Relaxed structures: Pm-3m Ti3AlC(100) on Pm-3m LaAlO3(110)

6 cells of Ti3AlC(100) on 5 of LaAlO3(110), with [012] along [1-1-2]; the film is strained by +1.4% and −4.4% in the plane and +1.2% along its normal. The learned potential PET-MAD placed the film on the substrate, for up to three pairs of terminations. DFT then relaxed up to 6 Å on each side of the interface, with the rest of the substrate held and the rest of the film rigid, and the same atoms of each slab alone.

The interface (53 Al, 18 C, 35 La, 105 O and 54 Ti atoms), relaxed in r2SCAN+rVV10:
265
Lattice="-7.5497 5.3384 0 -3.7748 -10.6769 0 0 0 44.8" pbc="T T F"
O -9.436 -6.353 7.291
O -5.662 -6.353 7.291
O -9.436 -1.015 7.291
O -5.662 -1.015 7.291
O -1.887 -1.015 7.291
O -3.774 -8.148 8.191
O -7.549 -2.81 8.191
O -3.774 -2.81 8.191
O -7.549 2.529 8.191
O -3.774 2.529 8.191
La -7.549 -5.402 8.255
La -3.774 -5.402 8.255
La -7.549 -0.063 8.255
La -3.774 -0.063 8.255
La -7.549 5.275 8.255
Al -5.661 -7.852 8.364
Al -9.435 -2.514 8.364
Al -5.661 -2.514 8.364
Al -1.886 -2.514 8.364
Al -5.661 2.825 8.364
O -9.435 -4.06 9.499
O -5.661 -4.06 9.499
O -1.886 -4.06 9.499
O -5.661 1.278 9.499
O -1.886 1.278 9.499
O -5.662 -6.782 9.817
O -9.437 -1.443 9.817
O -5.662 -1.443 9.817
O -1.887 -1.443 9.817
O -5.662 3.895 9.817
O -3.775 -10.658 10.975
La -3.777 -8.03 11.001
Al -9.436 -5.335 10.974
O -7.549 -5.319 10.975
Al -5.661 -5.335 10.974
O -3.775 -5.319 10.975
Al -1.887 -5.335 10.974
La -7.551 -2.691 11.001
La -3.777 -2.691 11.001
O -7.549 0.019 10.975
Al -5.661 0.004 10.974
O -3.775 0.019 10.975
Al -1.887 0.004 10.974
La -7.551 2.647 11.001
La -3.777 2.647 11.001
O -5.662 -9.297 12.268
O -9.436 -3.958 12.268
O -5.662 -3.958 12.268
O -1.887 -3.958 12.268
O -5.662 1.38 12.268
O -9.435 -6.613 12.383
O -5.66 -6.613 12.383
O -9.435 -1.274 12.383
O -5.66 -1.274 12.383
O -1.885 -1.274 12.383
Al -5.662 -8.008 13.651
O -3.775 -8.008 13.651
La -7.55 -5.338 13.651
La -3.775 -5.338 13.651
Al -9.437 -2.669 13.651
O -7.55 -2.669 13.651
Al -5.662 -2.669 13.651
O -3.775 -2.669 13.651
Al -1.887 -2.669 13.651
La -7.55 0 13.651
La -3.775 0 13.651
La 0 0 13.651
O -7.55 2.669 13.651
Al -5.662 2.669 13.651
O -3.775 2.669 13.651
O -5.662 -6.673 14.985
O -9.437 -4.004 14.985
O -5.662 -4.004 14.985
O -1.887 -4.004 14.985
O -9.437 -1.335 14.985
O -5.662 -1.335 14.985
O -1.887 -1.335 14.985
O -5.662 1.335 14.985
O -1.887 1.335 14.985
O -5.662 4.004 14.985
La -3.775 -8.008 16.32
Al -9.437 -5.338 16.32
O -7.55 -5.338 16.32
Al -5.662 -5.338 16.32
O -3.775 -5.338 16.32
Al -1.887 -5.338 16.32
La -7.55 -2.669 16.32
La -3.775 -2.669 16.32
O -7.55 0 16.32
Al -5.662 0 16.32
O -3.775 0 16.32
Al -1.887 0 16.32
O 0 0 16.32
La -7.55 2.669 16.32
La -3.775 2.669 16.32
O -5.662 -6.673 17.655
O -9.437 -4.004 17.655
O -5.662 -4.004 17.655
O -1.887 -4.004 17.655
O -9.437 -1.335 17.655
O -5.662 -1.335 17.655
O -1.887 -1.335 17.655
O -5.662 1.335 17.655
O -1.887 1.335 17.655
O -5.662 4.004 17.655
Al -5.662 -8.008 18.989
O -3.775 -8.008 18.989
La -7.55 -5.338 18.989
La -3.775 -5.338 18.989
Al -9.437 -2.669 18.989
O -7.55 -2.669 18.989
Al -5.662 -2.669 18.989
O -3.775 -2.669 18.989
Al -1.887 -2.669 18.989
La -7.55 0 18.989
La -3.775 0 18.989
La 0 0 18.989
O -7.55 2.669 18.989
Al -5.662 2.669 18.989
O -3.775 2.669 18.989
O -9.443 -6.593 20.229
O -1.871 -4.018 20.333
O -1.862 -1.369 20.349
O -9.384 -1.321 20.325
O -5.708 -1.272 20.257
O -1.867 1.32 20.301
O -5.692 -6.688 20.361
O -9.46 -3.966 20.366
O -5.655 -3.98 20.354
O -5.67 1.409 20.435
O -3.763 -0.034 21.546
La -3.794 -8.008 21.641
O -3.777 -5.387 21.589
La -7.534 -2.664 21.606
La -7.538 2.674 21.625
Al -9.467 -5.367 21.655
O -7.551 -5.286 21.669
Al -5.648 -5.343 21.694
Al -1.9 -5.337 21.674
La -3.773 -2.684 21.653
Al -5.607 -0.032 21.712
Al -1.91 0 21.662
O -0.029 0.005 21.661
La -3.785 2.644 21.652
O -7.515 0.046 21.752
O -5.542 -1.507 22.833
O -5.663 3.747 22.75
O -9.477 -1.315 22.991
O -2.04 1.375 22.962
O -5.718 -6.635 23.108
O -9.527 -4.094 23.076
O -5.488 -4.057 23.069
O -1.953 -4.013 23.058
O -1.865 -1.309 23.068
O -5.472 1.168 23.314
O -7.578 -2.715 24.048
O -3.843 -8.001 24.209
Al -9.466 -2.636 24.225
Al -5.721 -8.05 24.303
La -7.582 -5.244 24.285
Al -5.699 -2.704 24.31
Al -1.782 -2.653 24.276
La -7.551 -0.11 24.311
La -3.9 -10.502 24.408
O -7.5 2.36 24.437
Al -5.649 2.758 24.394
La -3.824 -5.373 24.455
O -7.539 -7.802 24.626
O -3.622 -2.72 24.619
La -3.756 -0.101 24.596
O -9.577 -6.232 25.08
O -5.771 -1.176 25.267
O -1.963 1.368 25.669
O -9.531 -1.67 25.775
O -1.517 -1.635 25.81
C -5.439 -6.34 26.69
Ti -3.134 -2.77 26.739
Ti -7.314 -7.521 26.836
C -1.879 -4.406 26.797
Ti -7.73 2.214 26.797
C -5.643 2.46 26.876
Ti -9.63 -6.046 26.954
C -11.039 -4.607 27.074
Ti -6.497 -4.561 27.094
Ti -9.413 -3.219 27.114
Ti -5.687 -1.707 27.105
C -3.767 -0.8 27.129
Ti -4.752 -8.265 27.229
C -7.45 -2.705 27.286
Ti -1.692 -0.231 27.311
Ti -8.377 -0.783 27.413
Ti -3.61 -5.532 27.496
Ti -4.82 0.825 27.716
Ti -5.654 -6.332 29.149
Ti -1.841 -4.266 29.139
Ti -3.53 -9.939 29.227
Al -4.657 -3.654 29.195
Ti -3.588 -1.145 29.248
Ti -5.696 2.755 29.195
Al -2.697 -7.201 29.338
Al -8.322 -5.405 29.291
Ti -7.418 -2.781 29.314
Al -2.719 1.686 29.263
Al -0.807 -1.813 29.374
Al -6.594 -0.072 29.391
Ti -4.646 0.811 31.19
C -3.66 -9.853 31.321
Ti -4.642 -8.095 31.28
C -5.553 -6.305 31.295
Ti -3.68 -5.399 31.254
C -1.794 -4.516 31.279
Ti -8.357 -0.928 31.303
C -3.674 -0.944 31.332
Ti -1.759 -0.102 31.336
C -5.548 2.597 31.313
Ti -7.434 -7.206 31.359
Ti -6.528 -4.546 31.365
Ti -9.336 -3.599 31.376
C -7.439 -2.732 31.37
Ti -2.75 -2.75 31.412
Ti -5.522 -1.914 31.358
Ti -7.487 1.784 31.381
Ti -6.44 4.406 31.403
Ti -3.668 -9.858 33.431
Al -2.726 -7.188 33.418
Ti -5.556 -6.299 33.431
Al -8.388 -5.408 33.418
Ti -1.781 -4.519 33.431
Al -4.613 -3.629 33.418
Ti -7.443 -2.74 33.431
Al -0.838 -1.849 33.418
Ti -3.668 -0.96 33.431
Al -6.5 -0.07 33.418
Al -2.726 1.71 33.418
Ti -5.556 2.599 33.431
C -3.668 -9.856 35.521
Ti -4.612 -8.076 35.523
Ti -7.443 -7.188 35.505
C -5.556 -6.297 35.521
Ti -3.668 -5.409 35.505
Ti -6.499 -4.518 35.523
C -1.781 -4.518 35.521
Ti -9.331 -3.629 35.505
C -7.443 -2.738 35.521
Ti -2.724 -2.738 35.523
Ti -5.556 -1.85 35.505
Ti -8.386 -0.959 35.523
C -3.668 -0.959 35.521
Ti -1.781 -0.07 35.505
Ti -4.612 0.821 35.523
Ti -7.443 1.709 35.505
C -5.556 2.6 35.521
Ti -6.499 4.38 35.523
Al -2.724 -7.185 37.495
Al -8.386 -5.405 37.495
Al -4.611 -3.626 37.495
Al -0.836 -1.846 37.495
Al -6.498 -0.067 37.495
Al -2.724 1.713 37.495
Ti -3.67 -9.855 37.558
Ti -5.558 -6.296 37.558
Ti -1.783 -4.516 37.558
Ti -7.445 -2.737 37.558
Ti -3.67 -0.957 37.558
Ti -5.558 2.602 37.558

The strained slab of Pm-3m Ti3AlC(100) alone (18 Al, 18 C and 54 Ti atoms), relaxed in r2SCAN+rVV10:
90
Lattice="-7.5497 5.3384 0 -3.7748 -10.6769 0 0 0 24" pbc="T T F"
C -3.643 -9.886 6.672
C -5.53 -6.327 6.672
C -1.755 -4.548 6.672
C -7.417 -2.768 6.672
C -3.643 -0.989 6.672
C -5.53 2.57 6.672
Ti -4.586 -8.106 7.011
Ti -7.417 -7.216 6.992
Ti -3.642 -5.437 6.992
Ti -6.474 -4.547 7.011
Ti -9.305 -3.657 6.992
Ti -2.699 -2.768 7.011
Ti -5.53 -1.878 6.992
Ti -8.361 -0.988 7.011
Ti -1.755 -0.098 6.992
Ti -4.586 0.791 7.011
Ti -7.417 1.681 6.992
Ti -6.474 4.35 7.011
Ti -3.643 -9.886 8.953
Al -2.699 -7.217 8.953
Ti -5.53 -6.327 8.953
Al -8.361 -5.437 8.953
Ti -1.756 -4.548 8.953
Al -4.587 -3.658 8.953
Ti -7.418 -2.768 8.953
Al -0.812 -1.878 8.953
Ti -3.643 -0.989 8.953
Al -6.474 -0.099 8.953
Al -2.699 1.681 8.953
Ti -5.53 2.57 8.953
Ti -4.586 -8.107 11.045
Ti -6.474 -4.548 11.045
Ti -2.699 -2.768 11.045
Ti -8.361 -0.989 11.045
Ti -4.586 0.791 11.045
Ti -6.474 4.35 11.045
C -3.643 -9.886 11.053
Ti -7.417 -7.217 11.058
C -5.53 -6.327 11.053
Ti -3.643 -5.437 11.058
C -1.755 -4.547 11.053
Ti -9.305 -3.658 11.058
C -7.418 -2.768 11.053
Ti -5.53 -1.878 11.058
C -3.643 -0.989 11.053
Ti -1.755 -0.099 11.058
Ti -7.417 1.681 11.058
C -5.53 2.571 11.053
Al -2.699 -7.217 13.137
Al -8.362 -5.437 13.137
Al -4.587 -3.658 13.137
Al -0.812 -1.878 13.137
Al -6.474 -0.099 13.137
Al -2.699 1.681 13.137
Ti -3.642 -9.886 13.15
Ti -5.529 -6.328 13.15
Ti -1.754 -4.548 13.15
Ti -7.417 -2.769 13.15
Ti -3.642 -0.989 13.15
Ti -5.529 2.57 13.15
C -3.642 -9.885 15.24
Ti -4.585 -8.105 15.242
Ti -7.417 -7.217 15.224
C -5.53 -6.326 15.24
Ti -3.642 -5.438 15.224
Ti -6.473 -4.546 15.242
C -1.755 -4.547 15.24
Ti -9.304 -3.658 15.224
C -7.417 -2.767 15.24
Ti -2.698 -2.767 15.242
Ti -5.529 -1.879 15.224
Ti -8.36 -0.987 15.242
C -3.642 -0.988 15.24
Ti -1.755 -0.099 15.224
Ti -4.585 0.792 15.242
Ti -7.417 1.68 15.224
C -5.53 2.571 15.24
Ti -6.473 4.351 15.242
Al -2.697 -7.214 17.214
Al -8.36 -5.434 17.214
Al -4.585 -3.655 17.214
Al -0.81 -1.875 17.214
Al -6.472 -0.096 17.214
Al -2.697 1.684 17.214
Ti -3.644 -9.883 17.277
Ti -5.532 -6.324 17.277
Ti -1.757 -4.545 17.277
Ti -7.419 -2.766 17.277
Ti -3.644 -0.986 17.277
Ti -5.532 2.573 17.277

The interface (53 Al, 18 C, 35 La, 105 O and 54 Ti atoms), relaxed in r2SCAN+rVV10:
265
Lattice="-7.5497 5.3384 0 -3.7748 -10.6769 0 0 0 44.8" pbc="T T F"
O -9.436 -6.353 7.185
O -5.662 -6.353 7.185
O -9.436 -1.015 7.185
O -5.662 -1.015 7.185
O -1.887 -1.015 7.185
O -3.774 -8.148 8.086
La -7.549 -5.402 8.15
La -3.774 -5.402 8.15
O -7.549 -2.81 8.086
O -3.774 -2.81 8.086
La -7.549 -0.063 8.15
La -3.774 -0.063 8.15
O -7.549 2.529 8.086
O -3.774 2.529 8.086
La -7.549 5.275 8.15
Al -5.661 -7.852 8.259
Al -9.435 -2.514 8.259
Al -5.661 -2.514 8.259
Al -1.886 -2.514 8.259
Al -5.661 2.825 8.259
O -9.435 -4.06 9.394
O -5.661 -4.06 9.394
O -1.886 -4.06 9.394
O -5.661 1.278 9.394
O -1.886 1.278 9.394
O -5.662 -6.782 9.711
O -9.437 -1.443 9.711
O -5.662 -1.443 9.711
O -1.887 -1.443 9.711
O -5.662 3.895 9.711
O -3.775 -10.658 10.87
La -3.777 -8.03 10.895
Al -9.436 -5.335 10.869
O -7.549 -5.319 10.87
Al -5.661 -5.335 10.869
O -3.775 -5.319 10.87
Al -1.887 -5.335 10.869
La -7.551 -2.691 10.895
La -3.777 -2.691 10.895
O -7.549 0.019 10.87
Al -5.661 0.004 10.869
O -3.775 0.019 10.87
Al -1.887 0.004 10.869
La -7.551 2.647 10.895
La -3.777 2.647 10.895
O -5.662 -9.297 12.163
O -9.436 -3.958 12.163
O -5.662 -3.958 12.163
O -1.887 -3.958 12.163
O -5.662 1.38 12.163
O -9.435 -6.613 12.277
O -5.66 -6.613 12.277
O -9.435 -1.274 12.277
O -5.66 -1.274 12.277
O -1.885 -1.274 12.277
Al -5.662 -8.008 13.545
O -3.775 -8.008 13.545
La -7.55 -5.338 13.545
La -3.775 -5.338 13.545
Al -9.437 -2.669 13.545
O -7.55 -2.669 13.545
Al -5.662 -2.669 13.545
O -3.775 -2.669 13.545
Al -1.887 -2.669 13.545
La -7.55 0 13.545
La -3.775 0 13.545
La 0 0 13.545
O -7.55 2.669 13.545
Al -5.662 2.669 13.545
O -3.775 2.669 13.545
O -5.662 -6.673 14.88
O -9.437 -4.004 14.88
O -5.662 -4.004 14.88
O -1.887 -4.004 14.88
O -9.437 -1.335 14.88
O -5.662 -1.335 14.88
O -1.887 -1.335 14.88
O -5.662 1.335 14.88
O -1.887 1.335 14.88
O -5.662 4.004 14.88
La -3.775 -8.008 16.215
Al -9.437 -5.338 16.215
O -7.55 -5.338 16.215
Al -5.662 -5.338 16.215
O -3.775 -5.338 16.215
Al -1.887 -5.338 16.215
La -7.55 -2.669 16.215
La -3.775 -2.669 16.215
O -7.55 0 16.215
Al -5.662 0 16.215
O -3.775 0 16.215
Al -1.887 0 16.215
O 0 0 16.215
La -7.55 2.669 16.215
La -3.775 2.669 16.215
O -5.662 -6.673 17.549
O -9.437 -4.004 17.549
O -5.662 -4.004 17.549
O -1.887 -4.004 17.549
O -9.437 -1.335 17.549
O -5.662 -1.335 17.549
O -1.887 -1.335 17.549
O -5.662 1.335 17.549
O -1.887 1.335 17.549
O -5.662 4.004 17.549
Al -5.662 -8.008 18.884
O -3.775 -8.008 18.884
La -7.55 -5.338 18.884
La -3.775 -5.338 18.884
Al -9.437 -2.669 18.884
O -7.55 -2.669 18.884
Al -5.662 -2.669 18.884
O -3.775 -2.669 18.884
Al -1.887 -2.669 18.884
La -7.55 0 18.884
La -3.775 0 18.884
La 0 0 18.884
O -7.55 2.669 18.884
Al -5.662 2.669 18.884
O -3.775 2.669 18.884
O -9.428 -6.66 20.19
O -5.647 -6.659 20.212
O -5.702 -3.991 20.237
O -1.868 -3.982 20.238
O -9.455 -1.306 20.185
O -5.63 -1.293 20.173
O -1.924 -1.327 20.242
O -1.916 1.351 20.238
O -9.391 -3.989 20.267
O -5.66 1.358 20.264
O -3.772 -10.664 21.448
La -7.521 -8.006 21.546
Al -1.888 -5.335 21.548
O -3.761 -5.238 21.531
La -3.816 -2.67 21.529
O -7.565 -0.02 21.54
La -7.549 2.671 21.515
La -3.766 -8.058 21.553
Al -9.455 -5.385 21.589
O -7.559 -5.438 21.618
Al -5.649 -5.356 21.56
La -7.553 -2.67 21.556
Al -5.68 -0.008 21.561
Al -1.862 0.016 21.594
O -3.768 0.059 21.648
O -9.547 -1.385 22.811
O -5.658 -1.402 22.759
O -5.878 3.85 22.837
O -5.459 -6.721 22.879
O -5.709 -4.059 22.905
O -5.507 -9.365 22.956
O -9.48 -4.106 23.021
O -1.807 -4.023 23.017
O -1.784 -1.309 22.951
O -5.794 1.308 23.021
O -7.453 -8.005 23.983
O -3.828 -2.787 24.025
O -7.574 -2.66 24.047
La -3.789 -5.381 24.173
Al -9.391 -2.585 24.196
Al -5.694 -2.642 24.177
Al -2.065 -2.552 24.203
La -3.862 0.046 24.237
Al -5.598 -8.018 24.29
La -11.261 -5.35 24.343
La -7.435 -5.274 24.265
La -7.529 0.09 24.286
Al -5.461 2.704 24.298
O -3.673 -8.144 24.496
O -7.98 2.571 24.93
O -9.233 -6.463 25.28
O -5.732 -1.18 25.277
O -9.433 -1.155 25.437
O -5.603 -6.494 25.506
O -2.515 -1.423 25.748
Ti -8.451 2.724 26.942
Ti -10.354 -2.965 27.011
Al -5.498 1.446 26.957
Al -5.726 -7.51 27.099
Ti -8.699 -6.396 27.15
Ti -5.076 -4.818 27.059
Ti -6.357 -1.44 27.077
Al -9.346 -0.388 27.102
Ti -2.4 0.354 27.11
Al -3.654 -2.144 27.173
Al -7.652 -3.873 27.276
Al -7.431 5.145 27.561
Ti -7.454 0.565 28.871
Ti -3.735 -6.543 28.998
Ti -2.741 -3.916 29.015
C -4.652 -4.76 29.132
C -10.345 -2.987 29.135
Ti -8.46 -2.05 29.137
Ti -4.645 -0.321 29.066
C -8.41 2.337 29.077
Ti -3.752 2.35 29.062
C -8.446 -6.533 29.21
Ti -6.556 -5.68 29.189
Ti -5.602 -2.998 29.245
C -6.538 -1.213 29.163
C -2.782 0.581 29.164
Ti -6.511 3.172 29.179
Ti -4.721 -9.119 29.284
Ti -1.836 -1.227 29.278
Ti -9.376 -4.737 29.373
Ti -4.582 -4.809 31.235
Ti -10.369 -2.888 31.248
Ti -6.589 -1.135 31.242
Al -9.373 -0.306 31.23
Ti -8.412 2.265 31.216
Al -5.624 -7.414 31.283
Ti -8.403 -6.611 31.277
Al -7.484 -3.862 31.281
Al -3.72 -2.106 31.255
Ti -2.851 0.611 31.256
Al -5.61 1.449 31.252
Al -7.503 5.013 31.274
Ti -4.665 -9.212 33.341
C -8.439 -6.542 33.347
Ti -3.72 -6.541 33.34
Ti -6.553 -5.653 33.341
Ti -9.383 -4.762 33.34
C -4.664 -4.763 33.347
Ti -2.778 -3.874 33.341
C -10.327 -2.983 33.347
Ti -5.608 -2.982 33.34
Ti -8.44 -2.094 33.341
C -6.552 -1.204 33.347
Ti -1.833 -1.203 33.34
Ti -4.665 -0.315 33.341
Ti -7.495 0.577 33.34
C -2.777 0.576 33.347
C -8.439 2.355 33.347
Ti -3.72 2.356 33.34
Ti -6.553 3.244 33.341
Ti -8.44 -6.542 35.425
Ti -4.665 -4.762 35.425
Ti -10.327 -2.983 35.425
Ti -6.553 -1.203 35.425
Ti -2.778 0.576 35.425
Ti -8.44 2.356 35.425
Al -5.608 -7.431 35.457
Al -7.495 -3.872 35.457
Al -3.72 -2.093 35.457
Al -9.383 -0.313 35.457
Al -5.608 1.466 35.457
Al -7.495 5.025 35.457
Ti -4.662 -9.21 37.398
Ti -3.721 -6.542 37.376
Ti -6.549 -5.651 37.398
Ti -9.383 -4.763 37.376
Ti -2.774 -3.872 37.398
Ti -5.608 -2.983 37.376
Ti -8.437 -2.092 37.398
Ti -1.833 -1.204 37.376
Ti -4.662 -0.313 37.398
Ti -7.495 0.576 37.376
Ti -3.721 2.355 37.376
Ti -6.549 3.246 37.398
C -8.437 -6.539 37.689
C -4.662 -4.76 37.689
C -10.324 -2.98 37.689
C -6.549 -1.201 37.689
C -2.774 0.579 37.689
C -8.437 2.358 37.689

The strained slab of Pm-3m Ti3AlC(100) alone (18 Al, 18 C and 54 Ti atoms), relaxed in r2SCAN+rVV10:
90
Lattice="-7.5497 5.3384 0 -3.7748 -10.6769 0 0 0 24" pbc="T T F"
Ti -8.371 -6.566 6.689
Ti -4.595 -4.787 6.689
Ti -10.258 -3.007 6.689
Ti -6.484 -1.227 6.689
Ti -2.707 0.552 6.689
Ti -8.37 2.332 6.689
Al -5.539 -7.455 6.786
Al -7.427 -3.897 6.786
Al -3.651 -2.117 6.786
Al -9.314 -0.338 6.786
Al -5.54 1.442 6.786
Al -7.427 5.001 6.786
Ti -3.651 -6.566 8.747
Ti -9.314 -4.787 8.747
Ti -5.539 -3.007 8.746
Ti -1.764 -1.228 8.747
Ti -7.426 0.552 8.747
Ti -3.651 2.331 8.746
Ti -4.596 -9.236 8.767
C -8.371 -6.566 8.751
Ti -6.483 -5.677 8.766
C -4.596 -4.787 8.751
Ti -2.708 -3.897 8.767
C -10.258 -3.007 8.751
Ti -8.371 -2.118 8.767
C -6.484 -1.228 8.751
Ti -4.596 -0.338 8.765
C -2.709 0.551 8.751
C -8.371 2.331 8.751
Ti -6.483 3.221 8.766
Ti -8.37 -6.567 10.835
Ti -4.596 -4.787 10.835
Ti -10.258 -3.007 10.835
Ti -6.482 -1.228 10.835
Ti -2.708 0.552 10.835
Ti -8.37 2.331 10.835
Al -5.539 -7.456 10.853
Al -7.427 -3.897 10.853
Al -3.652 -2.118 10.853
Al -9.314 -0.338 10.853
Al -5.539 1.441 10.852
Al -7.427 5 10.853
Ti -4.597 -9.237 12.932
C -8.371 -6.567 12.938
Ti -3.652 -6.566 12.931
Ti -6.485 -5.678 12.932
Ti -9.314 -4.786 12.931
C -4.596 -4.787 12.938
Ti -2.71 -3.898 12.932
C -10.258 -3.008 12.938
Ti -5.539 -3.007 12.931
Ti -8.372 -2.119 12.932
C -6.484 -1.228 12.938
Ti -1.765 -1.227 12.931
Ti -4.597 -0.339 12.932
Ti -7.427 0.552 12.931
C -2.709 0.551 12.938
C -8.371 2.331 12.938
Ti -3.652 2.332 12.931
Ti -6.485 3.22 12.932
Al -5.54 -7.456 15.049
Ti -8.372 -6.566 15.016
Ti -4.597 -4.787 15.016
Al -7.427 -3.897 15.049
Ti -10.259 -3.007 15.016
Al -3.652 -2.117 15.049
Ti -6.484 -1.228 15.016
Al -9.314 -0.338 15.049
Ti -2.709 0.552 15.016
Al -5.54 1.442 15.049
Ti -8.372 2.331 15.016
Al -7.427 5.001 15.049
Ti -4.593 -9.235 16.989
Ti -3.652 -6.567 16.967
Ti -6.481 -5.676 16.989
Ti -9.315 -4.787 16.967
Ti -2.706 -3.896 16.989
Ti -5.54 -3.008 16.967
Ti -8.368 -2.117 16.989
Ti -1.765 -1.228 16.967
Ti -4.593 -0.337 16.989
Ti -7.427 0.551 16.967
Ti -3.652 2.331 16.967
Ti -6.481 3.222 16.989
C -8.368 -6.564 17.28
C -4.593 -4.784 17.28
C -10.256 -3.005 17.28
C -6.481 -1.225 17.28
C -2.706 0.554 17.28
C -8.368 2.334 17.28
